Relaxed structures from a DFT study of these cases:
- tricarbonyl(trimethylenemethane)ruthenium adsorbed on a full inhibitor layer of HCOOH (bound by HCOOH + NH2* → CHO2* + NH3; 4.3 per nm²) on amorphous Si3N4 with 4.3 NH2 and 4.3 NH per nm²
- the reaction N-H* + Ru(tmm)(CO)3 → N-Ru(CO)3(tmm·H)* (Ru(tmm)(CO)3 = tricarbonyl(trimethylenemethane)ruthenium) at a full inhibitor layer of HCOOH (bound by HCOOH + NH2* → CHO2* + NH3; 4.3 per nm²) on amorphous Si3N4 with 4.3 NH2 and 4.3 NH per nm²
- the reaction Ru(tmm)(CO)3 → Ru(tmm)(CO)2* + CO (Ru(tmm)(CO)3 = tricarbonyl(trimethylenemethane)ruthenium) at a full inhibitor layer of HCOOH (bound by HCOOH + NH2* → CHO2* + NH3; 4.3 per nm²) on amorphous Si3N4 with 4.3 NH2 and 4.3 NH per nm²
- the reaction [CHO2]* + Ru(tmm)(CO)3 → [CHO2]Ru(tmm)(CO)2* + CO (Ru(tmm)(CO)3 = tricarbonyl(trimethylenemethane)ruthenium) at a full inhibitor layer of HCOOH (bound by HCOOH + NH2* → CHO2* + NH3; 4.3 per nm²) on amorphous Si3N4 with 4.3 NH2 and 4.3 NH per nm²
- tricarbonyl(trimethylenemethane)ruthenium adsorbed on a full inhibitor layer of HCOOH (bound by HCOOH + NH2* → CHO2* + NH3; 4.3 per nm²), less one molecule per cell, on amorphous Si3N4 with 4.3 NH2 and 4.3 NH per nm²
- the reaction N-H* + Ru(tmm)(CO)3 → N-Ru(CO)3(tmm·H)* (Ru(tmm)(CO)3 = tricarbonyl(trimethylenemethane)ruthenium) at a full inhibitor layer of HCOOH (bound by HCOOH + NH2* → CHO2* + NH3; 4.3 per nm²), less one molecule per cell, on amorphous Si3N4 with 4.3 NH2 and 4.3 NH per nm²
- the reaction [CHO2]* + Ru(tmm)(CO)3 → [CHO2]Ru(tmm)(CO)2* + CO (Ru(tmm)(CO)3 = tricarbonyl(trimethylenemethane)ruthenium) at a full inhibitor layer of HCOOH (bound by HCOOH + NH2* → CHO2* + NH3; 4.3 per nm²), less one molecule per cell, on amorphous Si3N4 with 4.3 NH2 and 4.3 NH per nm²
- the reaction Ru(tmm)(CO)3 → Ru(tmm)(CO)2* + CO (Ru(tmm)(CO)3 = tricarbonyl(trimethylenemethane)ruthenium) at a full inhibitor layer of HCOOH (bound by HCOOH + NH2* → CHO2* + NH3; 4.3 per nm²), less one molecule per cell, on amorphous Si3N4 with 4.3 NH2 and 4.3 NH per nm²

They can include metastable forms and reference structures, such as a clean host or a free molecule. Learned potentials proposed many of the starting structures, and made any amorphous part.

A slab (C4H24N42O8Si31), relaxed in r2SCAN+rVV10 with the first 39 atoms held:
109
Lattice="10.7284 0 0 0.5929 10.8538 0 0 0 25" pbc="T T F"
H 2.188 4.547 6
H 5.754 2.33 6.18
H 10.494 4.261 6.169
H 3.997 7.335 6.398
H 6.981 8.052 6.418
H 3.483 2.948 6.589
H 6.258 10.457 6.727
H 5.228 4.859 6.786
Si 1.007 4.577 6.898
H 1.956 8.568 7.009
H 10.335 1.802 7.179
N 3.734 6.919 7.282
Si 5.192 1.868 7.478
N 3.711 2.662 7.536
N 8.811 6.255 7.483
H 2.967 10.382 7.474
N 5.474 0.144 7.553
H 8.732 0.884 7.606
H 11.187 8.916 7.608
N 0.959 6.191 7.706
Si 7.428 7.49 7.714
N 8.138 0.096 7.828
Si 4.791 5.75 7.882
Si 2.231 7.385 7.867
N 10.335 8.554 8.019
N 1.193 3.546 8.275
Si 10.277 6.88 8.401
N 3.258 10.443 8.433
Si 10.619 2.415 8.501
N 6.178 6.616 8.522
Si 6.697 0.455 8.707
N 6.376 2.136 8.839
Si 2.889 3.427 8.774
Si 9.291 9.658 8.783
Si 8.696 4.95 8.914
N 7.897 8.588 8.904
N 9.094 3.269 8.985
N 3.942 4.813 9.137
N 2.371 7.853 9.543
Si 2.263 0.796 9.615
N 0.539 1.142 9.571
Si 3.481 9.263 9.635
Si 7.495 3.031 9.843
N 9.801 5.957 9.791
N 7.271 4.74 9.886
N 3.091 2.256 9.986
N 4.976 8.638 10.027
Si 6.637 8.914 10.035
Si 6.417 6.195 10.212
N 7.098 10.527 10.339
N 9.639 10.523 10.318
Si 3.926 5.096 10.827
N 3.417 10.563 10.811
Si 10.521 0.262 10.901
Si 1.953 7.075 11.103
N 7.054 7.577 11.072
N 5.007 6.294 11.239
N 2.29 5.346 11.265
N 7.802 2.478 11.469
Si 10.027 5.751 11.458
Si 8.411 10.339 11.509
Si 3.685 2.448 11.603
N 4.661 3.794 11.59
Si 4.683 7.941 11.633
N 0.952 9.68 11.619
N 11.097 7.061 11.747
N 10.513 4.113 11.841
N 3.02 7.997 12.147
N 4.748 1.262 12.229
N 10.492 1.355 12.285
Si 9.433 2.75 12.266
Si 1.45 4.234 12.318
Si 4.378 10.71 12.26
Si 10.623 8.573 12.437
N 8.938 8.86 12.377
N 2.223 2.703 12.528
H 5.011 4.054 12.51
N 8.721 6.018 12.528
Si 7.925 7.495 12.504
Si 6.456 1.791 12.588
N 5.267 9.273 12.605
N 7.389 0.391 12.889
Si 2.125 9.362 12.853
Si 1.309 1.397 13.189
H 8.606 5.403 13.326
N 2.934 10.831 13.315
H 5.565 9.136 13.561
H 7.893 10.695 13.731
O 9.039 3.139 13.837
N 6.182 2.81 13.905
O 1.395 4.912 13.878
O 6.994 7.59 13.914
N 0.847 8.803 13.88
O 3.61 5.293 14.124
H 6.792 3.527 14.261
H 5.304 2.769 14.402
C 2.482 5.298 14.546
H 0.932 8.133 14.63
O 0.796 1.799 14.728
H 8.962 1.318 14.781
O 7.109 5.523 14.835
C 6.661 6.634 14.798
C 8.977 2.398 14.973
H 5.916 7.013 15.511
O 2.772 2.41 15.64
H 2.213 5.637 15.558
C 1.585 2.247 15.719
O 8.934 2.905 16.052
H 0.981 2.451 16.613

A slab (C11H30N42O11RuSi31), relaxed in r2SCAN+rVV10 with the first 39 atoms held:
126
Lattice="10.7284 0 0 0.5929 10.8538 0 0 0 27.5" pbc="T T F"
H 2.188 4.547 6
H 5.754 2.33 6.18
H 10.494 4.261 6.169
H 3.997 7.335 6.398
H 6.981 8.052 6.417
H 3.483 2.948 6.589
H 6.258 10.457 6.727
H 5.228 4.859 6.786
Si 1.007 4.577 6.898
H 1.956 8.568 7.009
H 10.335 1.802 7.178
N 3.734 6.919 7.282
Si 5.192 1.868 7.478
N 3.711 2.662 7.536
N 8.811 6.255 7.483
H 2.967 10.382 7.474
N 5.474 0.144 7.553
H 8.732 0.884 7.605
H 11.187 8.916 7.608
N 0.959 6.191 7.706
Si 7.428 7.49 7.714
N 8.138 0.096 7.828
Si 4.791 5.75 7.882
Si 2.231 7.385 7.867
N 10.335 8.554 8.019
N 1.193 3.546 8.275
Si 10.277 6.88 8.401
N 3.258 10.443 8.433
Si 10.619 2.415 8.501
N 6.178 6.616 8.522
Si 6.697 0.455 8.707
N 6.376 2.136 8.839
Si 2.889 3.427 8.774
Si 9.291 9.658 8.783
Si 8.696 4.95 8.914
N 7.897 8.588 8.904
N 9.094 3.269 8.985
N 3.942 4.813 9.137
N 2.371 7.853 9.543
Si 2.258 0.791 9.618
N 0.535 1.142 9.578
Si 3.486 9.264 9.637
Si 7.492 3.032 9.844
N 9.798 5.957 9.793
N 7.273 4.742 9.887
N 3.098 2.243 9.968
N 4.98 8.64 10.037
Si 6.644 8.911 10.044
Si 6.422 6.198 10.215
N 7.104 10.525 10.342
N 9.645 10.513 10.325
Si 3.939 5.091 10.827
N 3.401 10.557 10.822
Si 10.514 0.272 10.915
Si 1.957 7.06 11.091
N 7.073 7.572 11.076
N 2.295 5.338 11.246
N 5.012 6.296 11.249
N 7.8 2.477 11.467
Si 10.017 5.749 11.459
Si 8.414 10.34 11.521
Si 3.697 2.441 11.576
N 4.687 3.777 11.552
Si 4.677 7.945 11.641
N 11.101 7.052 11.741
N 0.927 9.703 11.689
N 10.51 4.122 11.863
N 3.009 7.986 12.142
N 4.745 1.256 12.218
N 10.486 1.369 12.295
Si 9.423 2.755 12.269
Si 1.46 4.229 12.302
Si 4.374 10.706 12.279
Si 10.618 8.55 12.437
N 8.949 8.858 12.389
N 2.228 2.696 12.482
H 5.041 4.015 12.478
N 8.706 6.01 12.54
Si 7.919 7.502 12.53
Si 6.45 1.777 12.587
N 5.252 9.265 12.624
N 7.389 0.392 12.896
Si 2.139 9.353 12.859
Si 1.311 1.417 13.186
N 2.909 10.833 13.328
H 8.74 5.441 13.378
H 5.463 9.147 13.611
H 7.853 10.7 13.742
O 8.994 3.131 13.836
N 6.138 2.841 13.874
O 1.475 4.891 13.872
O 7.049 7.634 13.935
N 0.913 8.607 13.912
O 3.721 5.075 13.982
H 1.19 7.663 14.17
H 5.293 2.697 14.412
H 6.849 3.309 14.408
H 6.269 5.786 14.428
C 2.64 5.101 14.506
C 6.148 6.869 14.582
O 0.836 1.944 14.695
H 9.157 1.315 14.8
C 8.95 2.376 14.969
O 5.292 7.359 15.259
H 10.836 6.134 15.448
O 2.888 2.415 15.507
C 1.692 2.439 15.612
H 2.481 5.305 15.572
C 9.108 9.656 15.717
O 8.024 10.068 15.704
C 5.032 10.556 15.66
O 8.674 2.871 16.02
Ru 10.82 8.977 16.022
C 10.352 6.764 16.187
H 2.331 7.21 16.224
H 1.141 2.883 16.448
H 9.313 6.53 16.387
O 4.644 10.523 16.715
C 0.831 10.57 16.665
C 1.729 7.749 16.946
C 11.125 7.334 17.243
O 0.67 0.578 17.3
H 2.294 8.273 17.707
C 10.397 8.292 18.036
H 9.347 8.107 18.231
H 10.926 8.832 18.811

A slab (C10H30N42O10RuSi31), relaxed in r2SCAN+rVV10 with the first 39 atoms held:
124
Lattice="10.7284 0 0 0.5929 10.8538 0 0 0 27.5" pbc="T T F"
H 2.188 4.547 6
H 5.754 2.33 6.18
H 10.494 4.261 6.169
H 3.997 7.335 6.398
H 6.981 8.052 6.417
H 3.483 2.948 6.589
H 6.258 10.457 6.727
H 5.228 4.859 6.786
Si 1.007 4.577 6.898
H 1.956 8.568 7.009
H 10.335 1.802 7.178
N 3.734 6.919 7.282
Si 5.192 1.868 7.478
N 3.711 2.662 7.536
N 8.811 6.255 7.483
H 2.967 10.382 7.474
N 5.474 0.144 7.553
H 8.732 0.884 7.605
H 11.187 8.916 7.608
N 0.959 6.191 7.706
Si 7.428 7.49 7.714
N 8.138 0.096 7.828
Si 4.791 5.75 7.882
Si 2.231 7.385 7.867
N 10.335 8.554 8.019
N 1.193 3.546 8.275
Si 10.277 6.88 8.401
N 3.258 10.443 8.433
Si 10.619 2.415 8.501
N 6.178 6.616 8.522
Si 6.697 0.455 8.707
N 6.376 2.136 8.839
Si 2.889 3.427 8.774
Si 9.291 9.658 8.783
Si 8.696 4.95 8.914
N 7.897 8.588 8.904
N 9.094 3.269 8.985
N 3.942 4.813 9.137
N 2.371 7.853 9.543
Si 2.257 0.792 9.617
N 0.535 1.142 9.579
Si 3.484 9.264 9.638
Si 7.493 3.032 9.843
N 9.799 5.956 9.792
N 7.272 4.742 9.885
N 3.097 2.244 9.969
N 4.979 8.644 10.045
Si 6.644 8.91 10.043
Si 6.421 6.198 10.215
N 7.104 10.524 10.341
N 9.647 10.512 10.324
Si 3.939 5.09 10.828
N 3.397 10.557 10.821
Si 10.515 0.271 10.917
Si 1.957 7.061 11.093
N 7.071 7.571 11.075
N 2.296 5.337 11.249
N 5.01 6.297 11.25
N 7.802 2.48 11.465
Si 10.019 5.747 11.457
Si 8.415 10.337 11.518
Si 3.696 2.44 11.578
N 4.687 3.776 11.553
Si 4.674 7.945 11.647
N 11.101 7.051 11.742
N 0.926 9.703 11.694
N 10.513 4.12 11.862
N 3.005 7.986 12.149
N 4.744 1.253 12.218
N 10.489 1.368 12.296
Si 9.426 2.754 12.269
Si 1.461 4.227 12.305
Si 4.369 10.704 12.274
Si 10.615 8.549 12.438
N 8.947 8.855 12.385
N 2.23 2.694 12.488
H 5.04 4.015 12.479
N 8.707 6.006 12.535
Si 7.919 7.498 12.526
Si 6.453 1.779 12.581
N 5.248 9.265 12.638
N 7.392 0.394 12.889
Si 2.134 9.352 12.87
Si 1.314 1.413 13.191
N 2.916 10.828 13.334
H 8.739 5.438 13.374
H 5.406 9.112 13.631
H 7.852 10.702 13.732
O 8.998 3.132 13.835
N 6.141 2.838 13.87
O 1.473 4.889 13.876
O 7.049 7.62 13.927
N 0.899 8.613 13.918
O 3.72 5.058 13.994
H 1.177 7.675 14.193
H 5.298 2.696 14.412
H 6.852 3.312 14.399
C 2.637 5.093 14.514
H 6.298 5.79 14.515
C 6.142 6.877 14.589
O 0.839 1.925 14.705
H 9.148 1.318 14.805
C 8.948 2.381 14.971
O 5.254 7.388 15.206
H 10.706 6.12 15.377
O 2.894 2.389 15.513
C 1.7 2.399 15.63
H 2.476 5.301 15.578
O 7.881 10.039 15.643
C 8.969 9.639 15.654
O 8.676 2.881 16.02
Ru 10.674 8.958 15.994
C 10.184 6.743 16.097
H 9.135 6.511 16.239
H 2.154 7.165 16.281
H 1.152 2.808 16.486
C 0.658 10.548 16.678
C 1.523 7.701 16.979
C 10.903 7.292 17.2
O 0.466 0.565 17.319
H 2.051 8.206 17.777
C 10.142 8.242 17.971
H 9.083 8.065 18.108
H 10.635 8.767 18.781

A slab (C11H30N42O11RuSi31), relaxed in r2SCAN+rVV10 with the first 39 atoms held:
126
Lattice="10.7284 0 0 0.5929 10.8538 0 0 0 27.5" pbc="T T F"
H 2.188 4.547 6
H 5.754 2.33 6.18
H 10.494 4.261 6.169
H 3.997 7.335 6.398
H 6.981 8.052 6.417
H 3.483 2.948 6.589
H 6.258 10.457 6.727
H 5.228 4.859 6.786
Si 1.007 4.577 6.898
H 1.956 8.568 7.009
H 10.335 1.802 7.178
N 3.734 6.919 7.282
Si 5.192 1.868 7.478
N 3.711 2.662 7.536
N 8.811 6.255 7.483
H 2.967 10.382 7.474
N 5.474 0.144 7.553
H 8.732 0.884 7.605
H 11.187 8.916 7.608
N 0.959 6.191 7.706
Si 7.428 7.49 7.714
N 8.138 0.096 7.828
Si 4.791 5.75 7.882
Si 2.231 7.385 7.867
N 10.335 8.554 8.019
N 1.193 3.546 8.275
Si 10.277 6.88 8.401
N 3.258 10.443 8.433
Si 10.619 2.415 8.501
N 6.178 6.616 8.522
Si 6.697 0.455 8.707
N 6.376 2.136 8.839
Si 2.889 3.427 8.774
Si 9.291 9.658 8.783
Si 8.696 4.95 8.914
N 7.897 8.588 8.904
N 9.094 3.269 8.985
N 3.942 4.813 9.137
N 2.371 7.853 9.543
Si 2.258 0.795 9.611
N 0.534 1.136 9.575
Si 3.477 9.263 9.637
Si 7.494 3.034 9.837
N 9.804 5.957 9.794
N 7.271 4.743 9.887
N 3.091 2.253 9.978
N 4.974 8.641 10.031
Si 6.634 8.917 10.033
Si 6.42 6.201 10.214
N 7.104 10.527 10.339
N 9.647 10.496 10.325
Si 3.923 5.108 10.824
N 3.407 10.565 10.807
Si 10.531 0.229 10.909
Si 1.94 7.094 11.115
N 7.065 7.585 11.072
N 5.01 6.301 11.242
N 2.284 5.357 11.25
N 7.799 2.48 11.461
Si 10.021 5.758 11.464
Si 8.418 10.322 11.514
Si 3.687 2.45 11.588
N 4.655 3.801 11.586
Si 4.668 7.947 11.64
N 0.955 9.654 11.649
N 10.502 4.113 11.847
N 11.089 7.06 11.78
N 4.74 1.262 12.218
N 3.015 8.004 12.16
N 10.486 1.348 12.279
Si 9.426 2.743 12.252
Si 1.448 4.236 12.286
Si 4.362 10.711 12.251
N 8.943 8.859 12.43
N 2.221 2.706 12.502
H 5.013 4.055 12.504
N 8.708 6.013 12.53
Si 7.924 7.495 12.508
Si 10.639 8.566 12.529
Si 6.448 1.786 12.57
N 5.259 9.282 12.606
N 7.38 0.392 12.874
Si 2.097 9.348 12.93
Si 1.304 1.408 13.161
H 8.553 5.369 13.297
N 2.92 10.851 13.309
H 5.606 9.16 13.547
H 7.86 10.708 13.72
O 9.013 3.092 13.837
N 6.168 2.797 13.892
O 1.43 4.877 13.858
O 6.978 7.581 13.917
N 0.862 8.767 13.975
O 3.631 5.349 14.107
H 6.791 3.487 14.279
H 5.286 2.755 14.382
C 2.509 5.247 14.535
H 9.069 1.21 14.63
O 0.802 1.867 14.699
O 7.027 5.497 14.803
C 6.602 6.617 14.77
C 8.965 2.264 14.907
H 3.59 8.029 15.056
H 3.564 9.818 15.158
O 9.889 5.534 15.501
H 5.844 6.996 15.469
O 2.757 2.489 15.646
H 2.24 5.458 15.577
C 10.283 6.599 15.567
C 9.422 9.39 15.631
O 8.442 9.982 15.609
C 1.559 2.398 15.665
C 3.557 8.893 15.727
O 8.811 2.667 16.022
Ru 10.959 8.354 16.016
H 4.464 8.871 16.34
H 1.746 10.828 16.297
H 0.92 2.739 16.493
C 2.4 8.828 16.674
C 1.556 9.948 16.895
H 2.711 6.741 16.951
C 2.1 7.586 17.242
C 10.209 8.144 17.724
H 1.147 10.137 17.881
H 1.662 7.506 18.228
O 9.708 8.034 18.747

A slab (C11H30N42O11RuSi31), relaxed in r2SCAN+rVV10 with the first 39 atoms held:
126
Lattice="10.7284 0 0 0.5929 10.8538 0 0 0 27.5" pbc="T T F"
H 2.188 4.547 6
H 5.754 2.33 6.18
H 10.494 4.261 6.169
H 3.997 7.335 6.398
H 6.981 8.052 6.417
H 3.483 2.948 6.589
H 6.258 10.457 6.727
H 5.228 4.859 6.786
Si 1.007 4.577 6.898
H 1.956 8.568 7.009
H 10.335 1.802 7.178
N 3.734 6.919 7.282
Si 5.192 1.868 7.478
N 3.711 2.662 7.536
N 8.811 6.255 7.483
H 2.967 10.382 7.474
N 5.474 0.144 7.553
H 8.732 0.884 7.605
H 11.187 8.916 7.608
N 0.959 6.191 7.706
Si 7.428 7.49 7.714
N 8.138 0.096 7.828
Si 4.791 5.75 7.882
Si 2.231 7.385 7.867
N 10.335 8.554 8.019
N 1.193 3.546 8.275
Si 10.277 6.88 8.401
N 3.258 10.443 8.433
Si 10.619 2.415 8.501
N 6.178 6.616 8.522
Si 6.697 0.455 8.707
N 6.376 2.136 8.839
Si 2.889 3.427 8.774
Si 9.291 9.658 8.783
Si 8.696 4.95 8.914
N 7.897 8.588 8.904
N 9.094 3.269 8.985
N 3.942 4.813 9.137
N 2.371 7.853 9.543
Si 2.264 0.795 9.615
N 0.539 1.14 9.568
Si 3.482 9.263 9.637
Si 7.496 3.033 9.839
N 9.803 5.954 9.792
N 7.27 4.74 9.884
N 3.087 2.257 9.987
N 4.976 8.637 10.03
Si 6.635 8.913 10.034
Si 6.415 6.196 10.213
N 7.096 10.527 10.334
N 9.639 10.526 10.318
Si 3.924 5.099 10.828
N 3.418 10.563 10.811
Si 10.525 0.256 10.896
Si 1.951 7.079 11.105
N 7.057 7.576 11.069
N 5.006 6.296 11.241
N 2.288 5.349 11.267
N 7.813 2.484 11.468
Si 10.024 5.757 11.461
Si 8.408 10.342 11.505
Si 3.681 2.451 11.603
N 4.657 3.795 11.584
Si 4.684 7.944 11.642
N 0.952 9.676 11.615
N 11.095 7.064 11.752
N 10.512 4.12 11.861
N 3.019 7.999 12.149
N 4.746 1.266 12.227
Si 9.448 2.748 12.238
N 10.499 1.355 12.279
Si 1.455 4.243 12.33
Si 4.383 10.708 12.263
Si 10.618 8.577 12.44
N 8.933 8.863 12.375
N 2.22 2.707 12.533
H 5.015 4.043 12.505
N 8.714 6.018 12.528
Si 7.918 7.497 12.506
Si 6.449 1.795 12.576
N 5.27 9.274 12.61
N 7.382 0.397 12.883
Si 2.125 9.363 12.853
Si 1.313 1.397 13.191
H 8.619 5.43 13.348
N 2.934 10.834 13.311
H 5.57 9.163 13.571
H 7.787 10.667 13.688
N 6.181 2.862 13.856
O 9.06 3.074 13.851
O 1.402 4.926 13.887
O 6.983 7.579 13.904
N 0.841 8.818 13.881
O 3.623 5.275 14.121
H 6.813 3.556 14.224
H 5.363 2.747 14.439
C 2.497 5.31 14.547
H 9.044 1.153 14.571
O 0.801 1.769 14.745
H 0.915 8.174 14.654
C 8.886 2.202 14.83
C 6.704 6.664 14.845
O 7.193 5.57 14.928
O 6.335 10.348 15.467
O 2.803 2.346 15.619
H 2.238 5.675 15.552
H 5.96 7.057 15.55
C 1.629 2.132 15.742
O 8.549 2.577 15.936
O 3.489 8.726 15.942
C 6.436 0.182 16.103
C 3.215 9.734 16.37
H 1.072 2.216 16.685
H 6.208 3.79 17.187
Ru 7.408 1.234 17.287
H 4.849 2.543 17.272
C 5.851 2.836 17.562
C 9.327 10.795 17.649
O 10.088 9.971 17.917
H 5.106 0.565 18.714
H 8.171 3.578 18.696
C 6.416 2.305 18.756
C 6.1 0.911 18.975
C 7.779 2.622 19.024
H 6.562 0.403 19.813
H 8.265 2.16 19.874

A slab (C10H30N42O10RuSi31), relaxed in r2SCAN+rVV10 with the first 39 atoms held:
124
Lattice="10.7284 0 0 0.5929 10.8538 0 0 0 27.5" pbc="T T F"
H 2.188 4.547 6
H 5.754 2.33 6.18
H 10.494 4.261 6.169
H 3.997 7.335 6.398
H 6.981 8.052 6.417
H 3.483 2.948 6.589
H 6.258 10.457 6.727
H 5.228 4.859 6.786
Si 1.007 4.577 6.898
H 1.956 8.568 7.009
H 10.335 1.802 7.178
N 3.734 6.919 7.282
Si 5.192 1.868 7.478
N 3.711 2.662 7.536
N 8.811 6.255 7.483
H 2.967 10.382 7.474
N 5.474 0.144 7.553
H 8.732 0.884 7.605
H 11.187 8.916 7.608
N 0.959 6.191 7.706
Si 7.428 7.49 7.714
N 8.138 0.096 7.828
Si 4.791 5.75 7.882
Si 2.231 7.385 7.867
N 10.335 8.554 8.019
N 1.193 3.546 8.275
Si 10.277 6.88 8.401
N 3.258 10.443 8.433
Si 10.619 2.415 8.501
N 6.178 6.616 8.522
Si 6.697 0.455 8.707
N 6.376 2.136 8.839
Si 2.889 3.427 8.774
Si 9.291 9.658 8.783
Si 8.696 4.95 8.914
N 7.897 8.588 8.904
N 9.094 3.269 8.985
N 3.942 4.813 9.137
N 2.371 7.853 9.543
Si 2.264 0.795 9.615
N 0.539 1.14 9.567
Si 3.482 9.263 9.637
Si 7.495 3.033 9.838
N 9.803 5.955 9.792
N 7.27 4.74 9.884
N 3.086 2.257 9.988
N 4.976 8.637 10.03
Si 6.635 8.913 10.034
Si 6.415 6.196 10.213
N 7.096 10.527 10.334
N 9.639 10.524 10.317
Si 3.924 5.099 10.828
N 3.419 10.564 10.812
Si 10.525 0.254 10.896
Si 1.952 7.08 11.106
N 7.056 7.576 11.069
N 5.006 6.296 11.241
N 2.289 5.349 11.269
N 7.813 2.483 11.466
Si 10.026 5.756 11.46
Si 8.408 10.34 11.506
Si 3.681 2.45 11.604
N 4.657 3.795 11.585
Si 4.685 7.944 11.643
N 0.953 9.675 11.615
N 11.096 7.063 11.753
N 10.514 4.118 11.853
N 4.746 1.266 12.229
Si 9.448 2.748 12.235
N 3.02 8 12.151
N 10.497 1.355 12.276
Si 1.455 4.241 12.328
Si 4.381 10.709 12.265
Si 10.619 8.577 12.441
N 8.934 8.861 12.374
N 2.221 2.706 12.535
H 5.015 4.044 12.506
N 8.715 6.016 12.525
Si 7.92 7.495 12.504
Si 6.451 1.794 12.575
N 5.271 9.275 12.611
N 7.382 0.395 12.883
Si 2.124 9.365 12.856
Si 1.311 1.396 13.191
H 8.622 5.428 13.346
N 2.933 10.835 13.314
H 5.581 9.166 13.569
H 7.786 10.667 13.689
O 9.063 3.09 13.845
N 6.187 2.86 13.858
O 1.395 4.916 13.889
O 6.983 7.573 13.902
N 0.84 8.821 13.881
O 3.615 5.264 14.135
H 6.814 3.562 14.216
H 5.373 2.743 14.444
H 9.009 1.176 14.581
C 2.489 5.285 14.56
O 0.781 1.776 14.737
H 0.907 8.192 14.667
C 8.886 2.231 14.834
C 6.718 6.662 14.849
O 7.207 5.568 14.929
O 6.501 10.306 15.518
H 2.226 5.624 15.573
H 5.988 7.059 15.566
C 1.588 2.142 15.747
O 2.77 2.326 15.656
O 8.584 2.625 15.944
C 6.552 0.182 16.159
H 1.007 2.257 16.673
H 6.177 3.82 17.12
H 4.857 2.533 17.235
Ru 7.459 1.307 17.331
C 5.846 2.868 17.523
C 8.818 0.077 17.771
O 10.195 10.149 18.092
C 6.412 2.401 18.744
H 8.125 3.728 18.655
H 5.16 0.618 18.754
C 6.137 1.007 19.013
C 7.76 2.773 19.016
H 6.604 0.548 19.876
H 8.25 2.362 19.889
